Relaxed structures: AgAl3As2Te2

In AgAl3As2Te2, one Ag atom in 4 was replaced by Cu, Zn or Cd. All runs used one cell of 32 atoms, in which the atoms and the lattice relaxed.

Cu substituting for Ag in AgAl3As2Te2 (P-4m2), 1 in 4, relaxed in r2SCAN:
{"group": "I-4m2", "cell": {"a": 8.284, "c": 24.43}, "sites": [["Ag", "2b", 0, 0, 0.5], ["Ag", "4f", 0, 0.5, 0.5014], ["Al", "2c", 0, 0.5, 0.25], ["Al", "2d", 0, 0.5, 0.75], ["Al", "4e", 0, 0, 0.2521], ["Al", "16j", 0.2466, 0.2478, 0.8627], ["As", "8i", 0, 0.2478, 0.1947], ["As", "8i", 0, 0.2533, 0.6925], ["Cu", "2a", 0, 0, 0], ["Te", "8i", 0, 0.2378, 0.9308], ["Te", "8i", 0, 0.2512, 0.4261]]}

Cu substituting for Ag in AgAl3As2Te2 (P-4m2), 1 in 4, relaxed in PBEsol:
{"group": "I-4m2", "cell": {"a": 8.274, "c": 24.152}, "sites": [["Ag", "2b", 0, 0, 0.5], ["Ag", "4f", 0, 0.5, 0.5017], ["Al", "2c", 0, 0.5, 0.25], ["Al", "2d", 0, 0.5, 0.75], ["Al", "4e", 0, 0, 0.2523], ["Al", "16j", 0.2465, 0.2477, 0.8637], ["As", "8i", 0, 0.2478, 0.1943], ["As", "8i", 0, 0.2534, 0.6919], ["Cu", "2a", 0, 0, 0], ["Te", "8i", 0, 0.2375, 0.9325], ["Te", "8i", 0, 0.2514, 0.428]]}

Zn substituting for Ag in AgAl3As2Te2 (P-4m2), 1 in 4, relaxed in r2SCAN:
{"group": "I-4m2", "cell": {"a": 8.347, "c": 24.232}, "sites": [["Ag", "2b", 0, 0, 0.5], ["Ag", "4f", 0, 0.5, 0.0009], ["Al", "2c", 0, 0.5, 0.25], ["Al", "2d", 0, 0.5, 0.75], ["Al", "4e", 0, 0, 0.2527], ["Al", "16j", 0.2471, 0.25, 0.1392], ["As", "8i", 0, 0.2472, 0.1954], ["As", "8i", 0, 0.254, 0.6927], ["Te", "8i", 0, 0.2445, 0.9295], ["Te", "8i", 0, 0.2495, 0.4257], ["Zn", "2a", 0, 0, 0]]}

Zn substituting for Ag in AgAl3As2Te2 (P-4m2), 1 in 4, relaxed in PBEsol:
{"group": "I-4m2", "cell": {"a": 8.336, "c": 24.025}, "sites": [["Ag", "2b", 0, 0, 0.5], ["Ag", "4f", 0, 0.5, 0.0011], ["Al", "2c", 0, 0.5, 0.25], ["Al", "2d", 0, 0.5, 0.75], ["Al", "4e", 0, 0, 0.2529], ["Al", "16j", 0.247, 0.2502, 0.1382], ["As", "8i", 0, 0.2472, 0.195], ["As", "8i", 0, 0.2541, 0.6922], ["Te", "8i", 0, 0.2457, 0.9312], ["Te", "8i", 0, 0.2492, 0.4276], ["Zn", "2a", 0, 0, 0]]}

Cd substituting for Ag in AgAl3As2Te2 (P-4m2), 1 in 4, relaxed in r2SCAN:
{"group": "I-4m2", "cell": {"a": 8.353, "c": 24.564}, "sites": [["Ag", "2b", 0, 0, 0.5], ["Ag", "4f", 0, 0.5, 0.0021], ["Al", "2c", 0, 0.5, 0.25], ["Al", "2d", 0, 0.5, 0.75], ["Al", "4e", 0, 0, 0.2506], ["Al", "16j", 0.2467, 0.2509, 0.3595], ["As", "8i", 0, 0.2493, 0.195], ["As", "8i", 0, 0.251, 0.6945], ["Cd", "2a", 0, 0, 0], ["Te", "8i", 0, 0.2485, 0.4254], ["Te", "8i", 0, 0.2557, 0.9252]]}

Cd substituting for Ag in AgAl3As2Te2 (P-4m2), 1 in 4, relaxed in PBEsol:
{"group": "I-4m2", "cell": {"a": 8.346, "c": 24.279}, "sites": [["Ag", "2b", 0, 0, 0.5], ["Ag", "4f", 0, 0.5, 0.0024], ["Al", "2c", 0, 0.5, 0.25], ["Al", "2d", 0, 0.5, 0.75], ["Al", "4e", 0, 0, 0.2507], ["Al", "16j", 0.2466, 0.2509, 0.3605], ["As", "8i", 0, 0.2493, 0.1946], ["As", "8i", 0, 0.251, 0.694], ["Cd", "2a", 0, 0, 0], ["Te", "8i", 0, 0.248, 0.4274], ["Te", "8i", 0, 0.2572, 0.9269]]}
